Relaxed point defects in Cd2Te5ZnMg2Li5Br5 (Pmn21)

Each is one defect in a periodic cell, named by the atoms that it adds and removes. Nearby atoms may have rearranged, and its site needn't be the most stable one. Unless it was free, the lattice is the bulk crystal's, which may come from another functional.

Se in place of one Br atom (Br39Cd16Li40Mg16SeTe40Zn8, charge +1), relaxed in r2SCAN:
160
Lattice="-8.8699 0 6.2024 8.8699 0 6.2024 0 43.2311 0" pbc="T T T"
Mg -0.003 35.046 0.005
Zn -0.011 39.691 0.02
Mg 0.003 10.501 0.221
Li -0.002 30.523 0.39
Li -0.003 22.64 0.512
Li -0.001 26.565 0.497
Li 0.091 14.739 0.618
Li 0.004 18.707 0.553
Te -2.256 1.245 1.691
Te 2.182 1.264 1.679
Te -2.279 5.704 1.708
Te 2.178 5.741 1.698
Te -2.22 35.018 1.653
Te 2.215 35.021 1.653
Te -2.205 10.571 1.848
Te 2.178 10.593 1.852
Br -2.219 26.595 1.945
Br 2.217 26.592 1.945
Br -2.22 30.535 1.858
Br 2.216 30.535 1.857
Br -2.195 14.796 1.963
Br 2.22 18.643 1.995
Br -2.205 18.661 2.01
Br -2.222 22.621 1.959
Br 2.214 22.614 1.96
Br 2.278 14.661 2.089
Zn -2.27 3.438 3.11
Zn 2.179 3.465 3.092
Mg -2.296 8.091 3.096
Mg 2.172 8.131 3.108
Cd -2.222 37.418 3.104
Cd 2.214 37.421 3.104
Cd -2.235 41.993 3.09
Cd 2.198 42.006 3.08
Li -2.901 12.79 3.175
Mg -2.219 32.758 3.268
Mg 2.216 32.759 3.266
Li -2.224 20.687 3.63
Li 2.215 20.67 3.622
Li -2.221 24.625 3.599
Li 2.217 24.62 3.599
Li -2.219 28.572 3.61
Li 2.217 28.571 3.608
Li 2.498 12.626 3.694
Li 2.236 16.716 3.662
Li -2.167 16.757 3.713
Te -0.043 3.405 4.534
Te -4.48 3.478 4.566
Te 4.377 3.458 4.56
Te -0.07 8.026 4.734
Te -4.582 8.298 4.658
Te 4.335 8.184 4.831
Te -4.437 37.48 4.808
Te -0.004 37.474 4.805
Te 4.431 37.478 4.802
Te -4.449 41.938 4.795
Te -0.018 41.921 4.789
Te 4.414 41.926 4.788
Te -4.435 32.637 4.86
Te -0.001 32.63 4.857
Te 4.434 32.635 4.854
Br 4.745 12.755 5.006
Br -4.439 24.586 5.048
Br -0.002 24.563 5.045
Br 4.437 24.589 5.044
Br -4.436 28.507 5.024
Br -0.001 28.498 5.021
Br 4.436 28.508 5.02
Br -4.535 12.731 5.095
Br 4.482 16.712 5.053
Br -4.443 20.631 5.079
Br -0.002 20.578 5.073
Br 4.438 20.642 5.067
Br 0.066 16.513 5.152
Br -4.36 16.677 5.18
Se 1.015 12.309 5.915
Cd -4.521 5.783 6.146
Cd -4.463 1.136 6.193
Cd -0.031 1.102 6.197
Cd 4.391 1.124 6.195
Cd 8.829 1.142 6.186
Cd -0.108 5.609 6.218
Cd 4.393 5.696 6.207
Cd 8.818 5.745 6.207
Mg -4.437 35.048 6.209
Mg -0.002 35.042 6.207
Mg 4.431 35.047 6.205
Zn -4.442 39.693 6.221
Zn -0.009 39.683 6.221
Zn 4.423 39.687 6.221
Mg -0.271 10.181 6.327
Mg 4.596 10.501 6.28
Mg -4.527 10.451 6.418
Li -4.435 30.525 6.593
Li 0 30.517 6.59
Li 4.435 30.526 6.59
Li 4.515 14.845 6.71
Li 0.025 18.64 6.734
Li 4.451 18.725 6.742
Li -4.44 22.646 6.712
Li -0.003 22.614 6.702
Li 4.435 22.651 6.706
Li -4.436 26.567 6.7
Li 0 26.554 6.694
Li 4.436 26.57 6.696
Li -4.41 18.73 6.779
Li -4.379 14.795 6.883
Li 0.252 14.666 6.953
Te -6.662 39.723 7.657
Te -2.228 39.724 7.661
Te 2.206 39.716 7.662
Te 6.64 39.72 7.659
Te 2.245 10.972 7.803
Te 2.176 1.243 7.909
Te -2.246 1.259 7.895
Te -2.328 5.733 7.906
Te 2.146 5.672 7.881
Te -2.219 35.02 7.857
Te 2.215 35.019 7.856
Te -2.313 10.532 8.028
Br -2.216 26.597 8.144
Br 2.217 26.608 8.143
Br -2.217 30.536 8.059
Br 2.217 30.539 8.058
Br -2.09 14.747 8.182
Br -2.181 18.67 8.195
Br 2.236 18.713 8.194
Br -2.218 22.624 8.154
Br 2.214 22.648 8.151
Br 2.45 14.897 8.338
Zn 2.167 3.428 9.343
Zn -2.286 3.46 9.307
Cd -2.22 37.422 9.307
Cd 2.214 37.416 9.312
Cd -2.232 42.001 9.293
Cd 2.2 41.983 9.3
Mg 2.032 7.934 9.372
Mg -2.347 8.094 9.354
Mg -2.217 32.759 9.47
Mg 2.218 32.76 9.472
Li -2.058 12.736 9.66
Li -2.21 20.693 9.825
Li 2.212 20.728 9.826
Li -2.215 24.628 9.797
Li 2.214 24.645 9.799
Li -2.216 28.573 9.81
Li 2.217 28.58 9.812
Li 2.191 12.938 9.856
Li -2.141 16.743 9.852
Li 2.308 16.881 9.956
Te -0.066 3.483 10.761
Te -0.11 8.254 10.984
Te -0.004 37.479 11.01
Te -0.018 41.936 11
Te -0.001 32.633 11.061
Br 0.032 12.723 11.243
Br 0 28.505 11.226
Br 0.064 16.653 11.341
Br 0 20.626 11.28
Br 0 24.582 11.252

Se in place of one Br atom (Br39Cd16Li40Mg16SeTe40Zn8, atomic moments summing to 0.6 μB), relaxed in r2SCAN:
160
Lattice="-8.8699 0 6.2024 8.8699 0 6.2024 0 43.2311 0" pbc="T T T"
Cd -0.05 5.805 0.035
Zn -0.04 39.722 0.038
Mg -0.01 10.489 0.186
Li -0.01 30.521 0.397
Li 0.062 18.598 0.535
Li 0.03 22.566 0.548
Li 0.008 26.528 0.53
Li 0.061 14.655 0.556
Te -2.266 1.282 1.726
Te 2.168 1.282 1.728
Te -2.272 5.735 1.745
Te 2.168 5.733 1.743
Te -2.241 35.034 1.663
Te 2.196 35.034 1.665
Te -2.241 10.573 1.757
Te 2.22 10.573 1.757
Br -2.198 14.743 1.88
Br 2.316 14.739 1.887
Br -2.23 30.542 1.873
Br 2.207 30.541 1.874
Br -2.156 18.66 1.982
Br 2.279 18.658 1.982
Br -2.188 22.611 2
Br 2.246 22.609 2
Br -2.21 26.587 1.982
Br 2.226 26.584 1.982
Zn -2.265 3.521 3.15
Mg -2.226 8.197 3.141
Mg 2.182 8.194 3.136
Cd -2.253 37.445 3.117
Cd 2.183 37.444 3.118
Cd -2.258 42.055 3.11
Cd 2.179 42.054 3.112
Zn 2.172 3.521 3.152
Mg -2.24 32.767 3.271
Mg 2.197 32.767 3.271
Li -2.09 12.744 3.532
Li 2.15 12.749 3.552
Li -2.125 16.635 3.612
Li 2.264 16.634 3.612
Li 2.257 20.598 3.65
Li -2.2 24.573 3.641
Li 2.235 24.57 3.641
Li -2.218 28.545 3.631
Li 2.218 28.543 3.631
Li -2.17 20.602 3.65
Te -4.485 3.486 4.604
Te -0.049 3.486 4.601
Te 4.386 3.488 4.605
Te -4.461 8.196 4.782
Te -0.02 8.203 4.798
Te 4.419 8.201 4.772
Se 0.018 12.715 4.836
Te -4.473 37.496 4.829
Te -0.035 37.498 4.831
Te 4.398 37.498 4.83
Te -4.475 41.953 4.823
Te -0.042 41.954 4.822
Te 4.393 41.955 4.824
Te -4.458 32.648 4.869
Te -0.023 32.649 4.866
Te 4.413 32.649 4.868
Br -4.44 12.68 4.956
Br 4.474 12.679 4.957
Br 0.001 28.505 5.049
Br -4.351 16.644 5.06
Br 4.489 16.642 5.059
Br 0.07 16.71 5.054
Br -4.387 20.61 5.104
Br 0.044 20.633 5.105
Br 4.477 20.608 5.102
Br -4.417 24.567 5.095
Br 0.017 24.578 5.094
Br 4.452 24.566 5.095
Br -4.434 28.5 5.051
Br 4.435 28.5 5.051
Cd -4.483 1.182 6.218
Cd -0.049 1.184 6.215
Cd 4.389 1.184 6.217
Cd 8.823 1.183 6.217
Cd -4.481 5.812 6.235
Cd -0.048 5.824 6.223
Cd 4.384 5.82 6.23
Mg 0.001 10.669 6.245
Mg -4.458 35.062 6.217
Mg -0.024 35.063 6.216
Mg 4.41 35.064 6.216
Mg 8.847 35.062 6.217
Zn -4.475 39.722 6.24
Zn -0.04 39.724 6.24
Zn 4.394 39.724 6.24
Mg -4.409 10.503 6.381
Mg 4.397 10.5 6.385
Li 0.061 14.559 6.549
Li -4.444 30.522 6.599
Li -0.009 30.525 6.597
Li 4.425 30.522 6.597
Li -4.341 14.654 6.712
Li 4.459 14.654 6.713
Li -4.372 18.595 6.74
Li 0.062 18.617 6.745
Li 4.496 18.593 6.737
Li -4.426 26.528 6.732
Li 0.008 26.536 6.732
Li 4.443 26.529 6.731
Li -4.405 22.568 6.752
Li 0.03 22.584 6.754
Li 4.464 22.566 6.751
Te -6.693 39.75 7.688
Te -2.259 39.748 7.688
Te 2.176 39.746 7.687
Te 6.611 39.752 7.687
Te -2.266 1.277 7.929
Te 2.169 1.279 7.927
Te -2.263 5.722 7.944
Te 2.164 5.724 7.943
Te -2.239 35.034 7.867
Te 2.194 35.035 7.866
Te -2.189 10.557 7.958
Te 2.175 10.558 7.965
Br -2.153 14.725 8.139
Br 2.271 14.726 8.138
Br -2.228 30.541 8.076
Br 2.206 30.542 8.076
Br -2.158 18.656 8.198
Br 2.284 18.657 8.196
Br -2.189 22.612 8.206
Br 2.248 22.612 8.206
Br -2.209 26.586 8.185
Br 2.226 26.586 8.185
Mg -2.227 8.182 9.322
Mg 2.191 8.183 9.328
Cd -2.252 37.443 9.321
Cd 2.182 37.443 9.32
Cd -2.258 42.05 9.315
Cd 2.179 42.052 9.313
Zn -2.266 3.513 9.353
Zn 2.173 3.515 9.352
Mg -2.238 32.767 9.474
Mg 2.196 32.768 9.474
Li -2.196 12.702 9.675
Li 2.245 12.702 9.674
Li -2.148 16.642 9.823
Li 2.292 16.644 9.821
Li -2.2 24.573 9.845
Li 2.236 24.574 9.845
Li -2.217 28.545 9.835
Li 2.218 28.546 9.835
Li -2.176 20.603 9.854
Li 2.266 20.604 9.854
Te -0.051 3.487 10.803
Te -0.019 8.184 10.995
Te -0.034 37.496 11.031
Te -0.043 41.952 11.025
Te -0.022 32.647 11.072
Br 0.017 12.683 11.174
Br 0.072 16.633 11.28
Br 0.046 20.609 11.301
Br 0.018 24.566 11.297
Br 0.001 28.5 11.254

Se in place of one Br atom (Br39Cd16Li40Mg16SeTe40Zn8, charge -1), relaxed in r2SCAN:
160
Lattice="-8.8699 0 6.2024 8.8699 0 6.2024 0 43.2311 0" pbc="T T T"
Cd 0 1.182 0.023
Cd 0 5.779 0.042
Mg 0 35.071 0.038
Zn 0 39.729 0.058
Mg 0 10.465 0.195
Li 0 30.519 0.412
Li 0.001 14.732 0.54
Li 0.007 18.684 0.527
Li 0.004 22.556 0.53
Li 0.001 26.502 0.522
Te -2.219 1.276 1.73
Te 2.22 1.278 1.728
Te -2.213 5.721 1.749
Te -2.219 35.05 1.686
Te 2.218 35.053 1.687
Te 2.214 5.722 1.751
Te -2.219 10.563 1.792
Te 2.218 10.563 1.792
Br -2.216 14.706 1.942
Br 2.219 14.706 1.942
Br -2.246 18.63 1.87
Br 2.261 18.63 1.867
Br -2.248 22.649 1.874
Br 2.259 22.65 1.872
Br -2.218 30.564 1.892
Br 2.218 30.564 1.892
Br -2.217 26.618 1.959
Br 2.219 26.617 1.959
Mg -2.218 8.161 3.138
Mg 2.217 8.162 3.139
Cd -2.219 37.454 3.14
Cd 2.218 37.454 3.141
Cd -2.218 42.052 3.124
Cd 2.219 42.051 3.124
Zn -2.218 3.502 3.159
Zn 2.218 3.503 3.16
Mg -2.218 32.77 3.293
Mg 2.218 32.771 3.292
Li -2.214 12.731 3.506
Li 2.214 12.731 3.506
Li -2.172 16.784 3.603
Li 2.18 16.786 3.602
Li -2.043 20.634 3.645
Li 2.059 20.638 3.639
Li -2.177 24.5 3.6
Li 2.179 24.498 3.602
Li -2.213 28.51 3.64
Li 2.214 28.51 3.639
Te -4.436 3.479 4.604
Te -0.001 3.482 4.603
Te 4.435 3.485 4.605
Te -4.435 8.182 4.789
Te -0.001 8.175 4.788
Te 4.434 8.18 4.79
Te 0.002 37.507 4.848
Te 4.434 37.506 4.85
Te 4.437 41.95 4.832
Te -4.433 41.953 4.833
Te 0 41.95 4.832
Te -4.435 32.669 4.891
Te 0 32.678 4.89
Te 4.434 32.67 4.891
Te -4.435 37.505 4.853
Br 0 12.64 4.989
Br -4.433 12.664 4.993
Br 4.433 12.664 4.993
Br 0.005 16.535 5.036
Br -4.408 16.614 5.045
Br 4.417 16.614 5.045
Br -4.458 20.619 5.015
Se 0.01 20.613 4.951
Br 4.475 20.619 5.017
Br -4.412 24.607 5.044
Br 4.416 24.606 5.045
Br 0.001 24.68 5.034
Br -4.434 28.531 5.058
Br 4.434 28.531 5.057
Br 0.001 28.562 5.056
Cd -4.433 1.181 6.225
Cd 0 1.182 6.226
Cd 4.436 1.182 6.224
Cd -4.435 5.779 6.244
Cd 0 5.777 6.243
Cd 4.435 5.78 6.244
Mg -4.436 35.071 6.24
Mg -0.001 35.076 6.241
Mg 4.433 35.072 6.239
Zn -4.435 39.73 6.26
Zn -0.001 39.73 6.26
Zn 4.435 39.729 6.259
Mg -4.433 10.466 6.398
Mg 0.001 10.453 6.398
Mg 4.434 10.465 6.396
Li 0.013 18.8 6.539
Li 0.002 22.429 6.54
Li -4.435 30.52 6.613
Li 0 30.538 6.615
Li 4.435 30.52 6.613
Li -4.432 14.737 6.74
Li 0.002 14.708 6.743
Li 4.435 14.737 6.74
Li -4.398 18.687 6.678
Li 4.413 18.687 6.678
Li -4.399 22.553 6.678
Li 4.41 22.552 6.679
Li -4.433 26.498 6.722
Li 0.001 26.527 6.718
Li 4.435 26.498 6.721
Te -6.652 39.748 7.705
Te -2.219 39.751 7.706
Te 2.217 39.751 7.704
Te 6.652 39.752 7.704
Te -2.22 1.276 7.931
Te 2.22 1.277 7.933
Te -2.219 35.053 7.89
Te 2.217 35.052 7.89
Te -2.212 5.721 7.956
Te 2.216 5.721 7.953
Te -2.217 10.557 7.997
Te 2.217 10.557 7.997
Br -2.218 30.57 8.095
Br 2.218 30.57 8.095
Br -2.22 14.692 8.16
Br 2.223 14.691 8.161
Br -2.233 18.628 8.168
Br 2.246 18.628 8.168
Br 2.24 22.65 8.166
Br -2.231 22.65 8.165
Br -2.219 26.63 8.176
Br 2.221 26.629 8.176
Mg -2.217 8.157 9.347
Mg 2.215 8.157 9.346
Cd -2.218 37.456 9.345
Cd 2.217 37.456 9.345
Cd -2.217 42.052 9.327
Cd 2.219 42.051 9.328
Zn -2.217 3.5 9.363
Zn 2.217 3.502 9.363
Mg -2.218 32.775 9.498
Mg 2.218 32.775 9.498
Li -2.22 12.713 9.715
Li 2.22 12.712 9.715
Li -2.228 16.732 9.818
Li 2.235 16.731 9.818
Li -2.22 20.636 9.774
Li 2.232 20.637 9.775
Li -2.228 24.548 9.816
Li 2.231 24.547 9.816
Li -2.22 28.529 9.845
Li 2.22 28.528 9.845
Te -0.001 3.486 10.809
Te -0.001 8.178 10.997
Te -0.001 41.949 11.035
Te 0 32.669 11.094
Te 0 37.505 11.054
Br 0 12.664 11.195
Br 0.007 20.619 11.239
Br 0.004 16.621 11.259
Br 0.002 24.599 11.261
Br 0 28.53 11.259
